Relaxed structures: P63/mmc WSe2(0001) on P42/mnm FeGa3(111)

7 cells of WSe2(0001) on 1 of FeGa3(111), with [1-540] along [1-10]; the film is strained by +3.1% and −0.1% in the plane and −0.4% along its normal. The learned potential PET-MAD placed the film on the substrate, for up to three pairs of terminations. DFT then relaxed up to 6 Å on each side of the interface, with the rest of the substrate held and the rest of the film rigid, and the same atoms of each slab alone.

The strained slab of P63/mmc WSe2(0001) alone (56 Se and 28 W atoms), relaxed in r2SCAN+rVV10:
84
Lattice="8.7224 0 0 4.3612 7.7951 0 0 0 36" pbc="T T F"
Se 8.883 0.657 6.499
Se 5.768 1.77 6.499
Se 2.652 2.884 6.499
Se 8.26 3.997 6.499
Se 5.145 5.111 6.499
Se 10.752 6.225 6.499
Se 7.637 7.338 6.499
W 2.039 1.033 8.146
W 7.646 2.147 8.146
W 4.531 3.26 8.146
W 10.138 4.374 8.146
W 7.023 5.487 8.146
W 3.908 6.601 8.146
W 9.515 7.715 8.146
Se 8.883 0.656 9.792
Se 5.768 1.77 9.792
Se 2.653 2.884 9.792
Se 8.26 3.997 9.792
Se 5.145 5.111 9.792
Se 10.752 6.224 9.792
Se 7.637 7.338 9.792
Se 7.002 0.268 13.03
Se 3.887 1.382 13.03
Se 9.495 2.496 13.03
Se 6.379 3.609 13.03
Se 3.264 4.723 13.03
Se 8.871 5.836 13.03
Se 5.756 6.95 13.03
W 2.008 1.004 14.68
W 7.615 2.118 14.68
W 4.5 3.231 14.68
W 10.107 4.345 14.68
W 6.992 5.458 14.68
W 3.877 6.572 14.68
W 9.484 7.686 14.68
Se 7.002 0.268 16.33
Se 3.887 1.381 16.33
Se 9.494 2.495 16.33
Se 6.379 3.608 16.33
Se 3.264 4.722 16.33
Se 8.871 5.836 16.33
Se 5.756 6.949 16.33
Se 2.009 1.001 19.547
Se 7.616 2.114 19.547
Se 4.501 3.228 19.547
Se 10.108 4.341 19.547
Se 6.993 5.455 19.547
Se 3.878 6.569 19.547
Se 9.485 7.682 19.547
W 7.004 0.264 21.197
W 3.889 1.378 21.197
W 9.496 2.491 21.197
W 6.381 3.605 21.197
W 3.266 4.718 21.197
W 8.873 5.832 21.197
W 5.758 6.946 21.197
Se 2.01 1.002 22.847
Se 7.617 2.115 22.847
Se 4.502 3.229 22.847
Se 10.109 4.342 22.847
Se 6.994 5.456 22.847
Se 3.879 6.57 22.847
Se 9.486 7.683 22.847
Se 7.023 0.283 26.175
Se 3.908 1.397 26.175
Se 9.515 2.51 26.175
Se 6.4 3.624 26.175
Se 3.285 4.737 26.175
Se 8.893 5.851 26.175
Se 5.777 6.965 26.175
W 2.028 1.018 27.818
W 7.636 2.132 27.818
W 4.521 3.246 27.818
W 10.128 4.359 27.818
W 7.013 5.473 27.818
W 3.897 6.586 27.818
W 9.505 7.7 27.818
Se 7.025 0.282 29.464
Se 3.91 1.396 29.464
Se 9.517 2.509 29.464
Se 6.402 3.623 29.464
Se 3.287 4.736 29.464
Se 8.894 5.85 29.464
Se 5.779 6.963 29.464

The interface (28 Fe, 84 Ga, 56 Se and 28 W atoms), relaxed in r2SCAN+rVV10:
196
Lattice="8.7224 0 0 4.3612 7.7951 0 0 0 64" pbc="T T F"
Ga 10.924 5.12 6.975
Ga 4.217 6.536 7.289
Ga 2.923 2.699 7.964
Ga 5.749 2.848 8.016
Fe 4.367 0.881 8.132
Ga 8.668 6.261 8.303
Ga 2.164 0.162 8.458
Ga 6.554 0.242 8.526
Ga 8.719 2.065 8.767
Fe 9.943 4.152 8.807
Fe 7.532 4.137 8.891
Fe 4.374 7.55 9.31
Ga 5.764 5.511 9.632
Ga 11.694 5.523 9.728
Ga 4.37 1.202 10.39
Ga 2.116 2.92 10.589
Ga 6.628 2.917 10.619
Ga 8.739 4.817 10.784
Ga 1.365 0.308 11.322
Ga 7.371 0.311 11.338
Fe 4.361 6.081 11.655
Ga 4.366 3.753 12.099
Fe 2.985 1.719 12.366
Fe 5.738 1.713 12.374
Ga 6.524 5.641 12.38
Ga 10.92 5.647 12.404
Ga 8.722 7.496 12.643
Fe 8.722 5.169 13.051
Ga 7.368 3.136 13.328
Ga 10.077 3.136 13.328
Ga 4.361 6.572 14.012
Ga 2.181 0.507 14.184
Ga 6.542 0.507 14.184
Ga 4.361 2.238 14.355
Ga 7.368 5.673 15.04
Ga 10.077 5.673 15.04
Fe 8.722 3.64 15.316
Ga 8.722 1.314 15.725
Ga 2.181 3.185 15.991
Ga 6.542 3.185 15.991
Fe 5.728 7.082 15.991
Fe 11.717 7.082 15.991
Ga 4.361 5.056 16.258
Fe 4.361 2.729 16.666
Ga 3.007 0.696 16.942
Ga 5.716 0.696 16.942
Ga 8.722 4.132 17.627
Ga 6.542 5.863 17.799
Ga 10.903 5.863 17.799
Ga 4.361 7.593 17.97
Ga 3.007 3.233 18.655
Ga 5.716 3.233 18.655
Fe 4.361 1.2 18.931
Ga 8.722 6.669 19.34
Ga 2.181 0.745 19.606
Ga 6.542 0.745 19.606
Fe 7.356 4.643 19.606
Fe 10.089 4.643 19.606
Ga 8.722 2.616 19.872
Fe 8.722 0.289 20.281
Ga 5.716 6.051 20.557
Ga 11.729 6.051 20.557
Ga 4.361 1.692 21.242
Ga 2.181 3.422 21.413
Ga 6.542 3.422 21.413
Ga 8.722 5.153 21.585
Ga 1.355 0.793 22.27
Ga 7.368 0.793 22.27
Fe 4.361 6.556 22.546
Ga 4.361 4.229 22.954
Fe 2.995 2.203 23.221
Fe 5.728 2.203 23.221
Ga 6.542 6.1 23.221
Ga 10.903 6.1 23.221
Ga 4.361 0.176 23.487
Fe 8.722 5.644 23.896
Ga 7.368 3.611 24.172
Ga 10.077 3.611 24.172
Ga 4.361 7.047 24.857
Ga 2.181 0.982 25.028
Ga 6.542 0.982 25.028
Ga 4.361 2.713 25.2
Ga 7.368 6.149 25.884
Ga 10.077 6.149 25.884
Fe 8.722 4.115 26.161
Ga 8.721 1.791 26.594
Ga 2.21 3.633 26.765
Ga 6.522 3.656 26.805
Fe 5.735 7.583 26.859
Fe 11.72 7.582 26.858
Ga 4.37 5.56 27.153
Fe 4.369 3.218 27.528
Ga 3.003 1.19 27.904
Ga 5.748 1.211 27.896
Ga 8.722 4.482 28.402
Ga 6.653 6.389 28.602
Ga 10.801 6.405 28.597
Ga 8.742 0.257 28.906
Ga 2.949 3.746 29.377
Ga 5.781 3.756 29.522
Fe 4.388 1.73 29.863
Fe 7.528 5.135 30.311
Fe 9.93 5.16 30.332
Ga 8.692 7.223 30.426
Ga 2.183 1.283 30.779
Ga 6.53 1.29 30.755
Ga 8.602 3.042 30.977
Ga 5.782 6.416 31.237
Fe 8.706 0.554 31.313
Ga 11.595 6.543 31.252
Ga 4.489 2.915 31.835
Ga 2.225 3.917 31.964
Se 8.623 0.716 34.057
Se 6.091 2.957 34.148
Se 3.015 1.804 34.203
Se 9.226 4.06 34.2
Se 3.636 5.194 34.21
Se 6.742 6.298 34.179
Se 9.847 7.4 34.167
W 6.75 1.091 35.784
W 9.83 2.188 35.808
W 4.235 3.329 35.841
W 7.328 4.449 35.832
W 10.468 5.564 35.835
W 4.872 6.703 35.824
W 7.981 7.761 35.853
Se 8.6 0.732 37.459
Se 2.989 1.833 37.477
Se 6.121 2.928 37.46
Se 9.226 4.056 37.462
Se 3.632 5.195 37.476
Se 6.732 6.284 37.491
Se 9.877 7.418 37.472
Se 1.819 0.314 40.777
Se 4.934 1.427 40.777
Se 8.049 2.541 40.777
Se 2.442 3.654 40.777
Se 5.557 4.768 40.777
Se 8.672 5.882 40.777
Se 11.787 6.995 40.777
W 6.813 1.049 42.427
W 9.929 2.163 42.427
W 4.321 3.276 42.427
W 7.436 4.39 42.427
W 10.552 5.504 42.427
W 4.944 6.617 42.427
W 8.059 7.731 42.427
Se 1.819 0.313 44.077
Se 4.934 1.427 44.077
Se 8.049 2.54 44.077
Se 2.442 3.654 44.077
Se 5.557 4.767 44.077
Se 8.672 5.881 44.077
Se 11.787 6.995 44.077
Se 6.812 1.046 47.295
Se 9.928 2.16 47.295
Se 4.32 3.273 47.295
Se 7.435 4.387 47.295
Se 10.55 5.5 47.295
Se 4.943 6.614 47.295
Se 8.058 7.728 47.295
W 1.817 0.309 48.944
W 4.932 1.423 48.944
W 8.047 2.537 48.944
W 2.44 3.65 48.944
W 5.555 4.764 48.944
W 8.671 5.877 48.944
W 11.786 6.991 48.944
Se 6.811 1.047 50.594
Se 9.926 2.16 50.594
Se 4.319 3.274 50.594
Se 7.434 4.388 50.594
Se 10.55 5.501 50.594
Se 4.942 6.615 50.594
Se 8.057 7.728 50.594
Se 1.798 0.329 53.922
Se 4.913 1.442 53.922
Se 8.028 2.556 53.922
Se 2.421 3.669 53.922
Se 5.536 4.783 53.922
Se 8.651 5.896 53.922
Se 11.766 7.01 53.922
W 6.793 1.064 55.565
W 9.908 2.177 55.565
W 4.301 3.291 55.565
W 7.416 4.405 55.565
W 10.531 5.518 55.565
W 4.924 6.632 55.565
W 8.039 7.745 55.565
Se 1.796 0.327 57.212
Se 4.911 1.441 57.212
Se 8.027 2.554 57.212
Se 2.419 3.668 57.212
Se 5.534 4.782 57.212
Se 8.65 5.895 57.212
Se 11.765 7.009 57.212
